Relaxed surfaces of YIrZn (Cmcm)

Miller indices refer to the conventional cell with roughly a = 4.2 Å, b = 9.9 Å, c = 5.5 Å. A slab's termination, or an adsorbate's site, needn't be the most stable one. Unless it was free, the lattice is the bulk crystal's, which may come from another functional.

A (130) slab (10 Ir, 10 Y and 10 Zn atoms), relaxed in r2SCAN:
30
Lattice="5.5378 0 0 0 7.924 0 0 0 26.8682" pbc="T T F"
Ir 1.384 4.198 7.93
Y 1.384 1.366 7.969
Zn 2.796 6.413 8.305
Zn 5.511 6.413 8.305
Y 4.153 3.496 8.634
Ir 4.153 0.618 8.939
Ir 1.384 7.553 10.206
Y 1.384 4.613 10.542
Zn 2.777 1.74 10.85
Zn 5.529 1.74 10.85
Y 4.153 6.736 11.188
Ir 4.153 3.855 11.499
Ir 1.384 2.796 12.828
Y 1.384 7.871 13.067
Zn 0 4.95 13.434
Zn 2.769 4.95 13.434
Y 4.153 2.03 13.802
Ir 4.153 7.104 14.041
Ir 1.384 6.046 15.37
Y 1.384 3.165 15.68
Zn 0.008 0.237 16.018
Zn 2.76 0.237 16.018
Y 4.153 5.288 16.327
Ir 4.153 2.348 16.662
Ir 1.384 1.359 17.929
Y 1.384 6.405 18.235
Zn 0.027 3.488 18.564
Zn 2.742 3.488 18.564
Y 4.153 0.611 18.899
Ir 4.153 5.703 18.938

A (021) slab (16 Ir, 16 Y and 16 Zn atoms), relaxed in r2SCAN:
48
Lattice="4.1235 0 0 0 14.8595 0 0 0 30.0674" pbc="T T F"
Zn 0 0.033 7.844
Y 2.062 2.478 8.385
Y 0 9.76 8.436
Ir 2.062 14.431 9.22
Zn 0 12.693 9.344
Zn 2.062 5.385 9.357
Ir 0 6.916 9.427
Ir 0 3.773 9.786
Ir 2.062 11.078 9.771
Y 0 0.884 10.721
Y 2.062 8.262 10.749
Zn 2.062 3.322 11.338
Zn 0 10.721 11.344
Y 2.062 13.156 11.922
Y 0 5.758 11.979
Ir 0 2.847 12.879
Ir 2.062 10.263 12.887
Zn 2.062 1.245 13.192
Zn 0 8.669 13.228
Ir 2.062 7.086 13.53
Ir 0 14.505 13.452
Y 2.062 4.171 14.396
Y 0 11.603 14.373
Zn 2.062 14.039 15.002
Zn 0 6.599 15.065
Y 0 1.607 15.672
Y 2.062 9.035 15.695
Ir 0 13.552 16.538
Ir 2.062 6.133 16.615
Zn 2.062 11.969 16.839
Zn 0 4.534 16.875
Ir 2.062 2.932 17.188
Ir 0 10.375 17.181
Y 2.062 0.02 18.088
Y 0 7.482 18.145
Zn 0 2.457 18.73
Zn 2.062 9.917 18.724
Y 2.062 4.895 19.346
Y 0 12.376 19.318
Ir 2.062 2.005 20.281
Ir 0 9.56 20.297
Ir 2.062 13.722 20.641
Zn 0 0.394 20.711
Zn 2.062 7.945 20.723
Ir 0 6.207 20.847
Y 2.062 10.878 21.631
Y 0 3.301 21.682
Zn 2.062 5.746 22.224

A (001) slab (12 Ir, 12 Y and 12 Zn atoms), relaxed in r2SCAN:
36
Lattice="4.1235 0 0 0 9.9062 0 0 0 31.9135" pbc="T T F"
Zn 0 9.597 7.794
Y 2.062 2.062 8.967
Y 0 6.897 9.03
Ir 2.062 8.97 9.109
Ir 0 3.961 9.342
Zn 2.062 4.928 10.433
Zn 0 9.883 10.447
Ir 2.062 0.814 11.76
Y 0 2.832 11.802
Ir 0 5.819 11.809
Y 2.062 7.79 11.797
Zn 2.062 4.961 13.202
Zn 0 9.897 13.184
Y 2.062 2.104 14.563
Ir 0 4.113 14.584
Y 0 7.055 14.563
Ir 2.062 9.078 14.569
Zn 0 0.004 15.953
Zn 2.062 4.949 15.96
Ir 2.062 0.84 17.33
Ir 0 5.781 17.344
Y 0 2.85 17.351
Y 2.062 7.804 17.35
Zn 2.062 4.963 18.729
Zn 0 9.898 18.711
Y 2.062 2.121 20.111
Y 0 7.069 20.116
Ir 2.062 9.04 20.105
Ir 0 4.139 20.154
Zn 0 0.025 21.48
Zn 2.062 4.976 21.467
Ir 2.062 0.993 22.572
Ir 0 5.889 22.804
Y 0 2.892 22.947
Y 2.062 7.963 22.883
Zn 2.062 5.263 24.12

A (011) slab (10 Ir, 10 Y and 10 Zn atoms), relaxed in r2SCAN:
30
Lattice="4.1235 0 0 0 11.3491 0 0 0 26.5598" pbc="T T F"
Ir 0 4.233 8.068
Y 2.062 11.181 8.29
Zn 2.062 2.852 8.407
Y 2.062 6.061 8.58
Zn 0 8.681 8.562
Ir 0 1.483 9.245
Ir 2.062 8.706 9.981
Y 0 4.135 10.713
Zn 0 7.253 10.85
Zn 2.062 1.588 10.877
Y 0 10.479 11.034
Ir 2.062 5.924 11.663
Ir 0 1.677 12.5
Y 2.062 8.454 13.074
Zn 2.062 0.27 13.28
Zn 0 5.945 13.28
Y 2.062 3.435 13.486
Ir 0 10.213 14.06
Ir 2.062 5.966 14.897
Y 0 1.41 15.526
Zn 0 4.637 15.71
Zn 2.062 10.301 15.683
Y 0 7.754 15.847
Ir 2.062 3.183 16.578
Ir 0 10.406 17.315
Zn 0 3.208 17.998
Y 2.062 5.828 17.98
Zn 2.062 9.037 18.152
Y 2.062 0.708 18.27
Ir 0 7.656 18.492
